Relaxed structures: P-43m Cu3TaS4(100) on Fdd2 Ag2O3(010)

2 cells of Cu3TaS4(100) on 3 of Ag2O3(010), with [01-1] along [103]; the film is strained by −0.3% and −3.8% in the plane and +1.0% along its normal. The learned potential PET-MAD placed the film on the substrate, for up to three pairs of terminations. DFT then relaxed up to 6 Å on each side of the interface, with the rest of the substrate held and the rest of the film rigid, and the same atoms of each slab alone.

The interface (42 Ag, 24 Cu, 63 O, 32 S and 8 Ta atoms), relaxed in r2SCAN+rVV10:
169
Lattice="-5.4313 -5.2388 0 5.4313 -5.2388 0 0 0 57.6" pbc="T T F"
O -1.008 -7.849 6.97
O 2.613 -7.849 6.97
O 0.802 -2.61 6.97
Ag -2.392 -6.54 7.441
Ag 1.229 -6.54 7.441
Ag -0.582 -1.301 7.441
O -3.829 -5.215 7.716
O -0.208 -5.215 7.716
O 3.413 -5.215 7.716
Ag -0.824 -9.043 8.533
Ag -2.635 -3.804 8.533
Ag 0.986 -3.804 8.533
O 0.573 -7.695 9.117
O -1.238 -2.456 9.117
O 2.383 -2.456 9.117
O -2.232 -5.063 10.126
O 1.389 -5.063 10.126
O 5.01 -5.063 10.126
Ag -3.621 -6.485 10.612
Ag 0 -6.485 10.612
Ag 3.621 -6.485 10.612
O -1.263 -7.86 11.237
O 2.358 -7.86 11.237
O 0.548 -2.621 11.237
Ag -0.022 -9.259 11.822
Ag -1.832 -4.02 11.822
Ag 1.789 -4.02 11.822
O -4.035 -5.419 12.28
O -0.414 -5.419 12.28
O 3.207 -5.419 12.28
O 0.492 -8.039 13.379
O -1.319 -2.8 13.379
O 2.302 -2.8 13.379
Ag -0.901 -6.622 13.84
Ag 2.72 -6.622 13.84
Ag 0.909 -1.383 13.84
O -2.153 -5.239 14.442
O 1.468 -5.239 14.442
O 5.089 -5.239 14.442
Ag 0.909 -9.094 15.044
Ag -0.901 -3.855 15.044
Ag 2.72 -3.855 15.044
O -1.319 -7.678 15.505
O 2.302 -7.678 15.505
O 0.492 -2.439 15.505
O -4.035 -5.058 16.604
O -0.414 -5.058 16.604
O 3.207 -5.058 16.604
Ag -1.806 -6.475 17.065
Ag 1.815 -6.475 17.065
Ag 0.004 -1.236 17.065
O 0.562 -7.858 17.667
O -1.248 -2.619 17.667
O 2.373 -2.619 17.667
Ag -3.617 -4.003 18.269
Ag 0.004 -4.003 18.269
Ag 3.625 -4.003 18.269
O -2.224 -5.419 18.73
O 1.397 -5.419 18.73
O 5.018 -5.419 18.73
O -1.319 -8.039 19.829
O 2.302 -8.039 19.829
O 0.492 -2.8 19.829
Ag -2.712 -6.622 20.29
Ag 0.909 -6.622 20.29
Ag -0.901 -1.384 20.29
O -3.964 -5.239 20.892
O -0.343 -5.239 20.892
O 3.278 -5.239 20.892
Ag -0.901 -9.094 21.494
Ag -2.712 -3.855 21.494
Ag 0.909 -3.855 21.494
O 0.492 -7.678 21.955
O -1.319 -2.439 21.955
O 2.302 -2.439 21.955
O -2.224 -5.058 23.054
O 1.397 -5.058 23.054
O 5.018 -5.058 23.054
Ag -3.6 -6.486 23.521
Ag -0.017 -6.457 23.523
Ag 3.639 -6.486 23.543
O -1.205 -7.897 24.183
O 0.621 -2.637 24.185
O 2.331 -7.821 24.3
Ag 0.004 -9.354 24.746
Ag 1.937 -4.006 24.684
Ag -1.849 -4.062 24.795
O -4.037 -5.509 25.22
O -0.418 -5.405 25.168
O 3.135 -5.491 25.255
Ag 1.729 -6.863 26.127
O 2.535 -3.017 26.385
O 0.426 -8.468 26.488
O -1.853 -3.164 26.634
Ag 0.972 -1.662 26.654
Ag -1.117 -7.224 26.963
O -2.224 -5.684 27.483
O -0.5 -0.576 27.497
Ag -0.673 -4.439 27.575
O 0.49 -6.168 27.805
Ag 2.776 -4.579 27.943
Ag -3.958 -4.381 28.068
O 0.572 -2.913 28.15
Cu -0.788 -1.821 28.841
O 3.298 -6.051 29.488
O -2.1 -7.136 29.738
S -4.136 -5.058 30.46
S 1.243 -4.86 30.603
S -1.018 -8.04 30.658
S -1.015 -2.92 30.703
Ta 2.844 -6.397 31.391
Ta -2.622 -6.462 31.545
Cu 0.11 -6.375 31.786
Cu -2.78 -3.847 31.797
Cu 0.12 -1.28 31.814
Cu 2.761 -3.839 31.947
S 1.499 -7.646 33.014
S 4.139 -5.24 33.013
S -1.355 -5.132 33.035
S 1.519 -2.42 33.135
Cu 2.827 -6.453 34.395
Cu -2.57 -6.402 34.433
S -1.234 -7.706 35.813
S -3.93 -5.126 35.814
S 1.501 -5.126 35.814
S -1.234 -2.467 35.813
Ta -2.584 -6.419 37.17
Cu 0.132 -6.42 37.186
Ta 2.847 -6.419 37.17
Cu -2.576 -3.799 37.159
Cu 2.855 -3.799 37.159
Cu 0.132 -1.181 37.186
S 1.522 -7.729 38.532
S -1.249 -5.112 38.527
S 4.183 -5.112 38.527
S 1.522 -2.49 38.532
Cu -2.58 -6.416 39.923
Cu 2.851 -6.416 39.923
S -1.234 -7.706 41.317
S -3.93 -5.126 41.318
S 1.501 -5.126 41.318
S -1.234 -2.467 41.317
Ta -2.584 -6.419 42.675
Cu 0.132 -6.42 42.691
Ta 2.847 -6.419 42.675
Cu -2.576 -3.799 42.663
Cu 2.855 -3.799 42.663
Cu 0.132 -1.181 42.691
S 1.522 -7.729 44.036
S -1.249 -5.112 44.031
S 4.183 -5.112 44.031
S 1.522 -2.49 44.036
Cu -2.572 -6.425 45.381
Cu 2.858 -6.422 45.458
S -3.927 -5.127 46.746
S -1.223 -7.715 46.751
S 1.539 -5.133 46.869
S -1.262 -2.474 46.87
Cu 0.135 -6.483 48.143
Ta -2.582 -6.424 48.087
Cu -2.669 -3.809 48.139
Cu 2.951 -3.801 48.136
Cu 0.135 -1.116 48.135
Ta 2.851 -6.425 48.284
S 1.464 -7.763 49.511
S -1.228 -5.106 49.479
S 4.241 -5.091 49.51
S 1.503 -2.508 49.479
Cu -2.564 -6.443 50.634

The strained slab of P-43m Cu3TaS4(100) alone (24 Cu, 32 S and 8 Ta atoms), relaxed in r2SCAN+rVV10:
64
Lattice="-5.4313 -5.2388 0 5.4313 -5.2388 0 0 0 33.6" pbc="T T F"
S -1.196 -7.739 6.633
S -3.894 -5.134 6.634
S 1.531 -5.126 6.659
S -1.19 -2.51 6.659
Cu 0.171 -9.055 7.946
Ta 2.887 -6.437 7.928
Ta -2.545 -6.437 7.97
Cu 0.173 -6.373 8.016
Cu -2.491 -3.816 8.01
Cu 2.832 -3.818 8.007
Cu 0.169 -1.262 8.014
S 1.563 -7.725 9.373
S -1.216 -5.143 9.367
S 4.211 -5.146 9.371
S 1.557 -2.491 9.366
Cu -2.548 -6.433 10.738
Cu 2.884 -6.431 10.761
S -1.197 -7.721 12.137
S -3.893 -5.141 12.139
S 1.538 -5.141 12.139
S -1.198 -2.482 12.137
Ta -2.548 -6.434 13.495
Cu 0.168 -6.435 13.511
Ta 2.884 -6.434 13.495
Cu -2.54 -3.814 13.483
Cu 2.892 -3.814 13.483
Cu 0.168 -1.196 13.511
S 1.558 -7.744 14.856
S -1.212 -5.127 14.851
S 4.219 -5.127 14.851
S 1.558 -2.505 14.856
Cu -2.543 -6.431 16.247
Cu 2.888 -6.431 16.247
S -1.197 -7.721 17.642
S -3.893 -5.141 17.643
S 1.538 -5.141 17.643
S -1.198 -2.482 17.642
Ta -2.548 -6.434 19
Cu 0.168 -6.435 19.015
Ta 2.884 -6.434 19
Cu -2.54 -3.814 18.988
Cu 2.892 -3.814 18.988
Cu 0.168 -1.196 19.015
S 1.558 -7.744 20.361
S -1.212 -5.127 20.356
S 4.219 -5.127 20.356
S 1.558 -2.505 20.361
Cu -2.535 -6.44 21.706
Cu 2.895 -6.437 21.783
S -1.186 -7.73 23.076
S -3.89 -5.142 23.071
S 1.576 -5.147 23.194
S -1.225 -2.489 23.195
Ta -2.545 -6.439 24.412
Cu 0.171 -6.498 24.468
Cu -2.632 -3.824 24.464
Cu 2.988 -3.816 24.461
Cu 0.172 -1.131 24.46
Ta 2.887 -6.44 24.608
S 1.501 -7.778 25.836
S -1.192 -5.12 25.804
S 4.278 -5.106 25.835
S 1.54 -2.523 25.803
Cu -2.527 -6.458 26.959
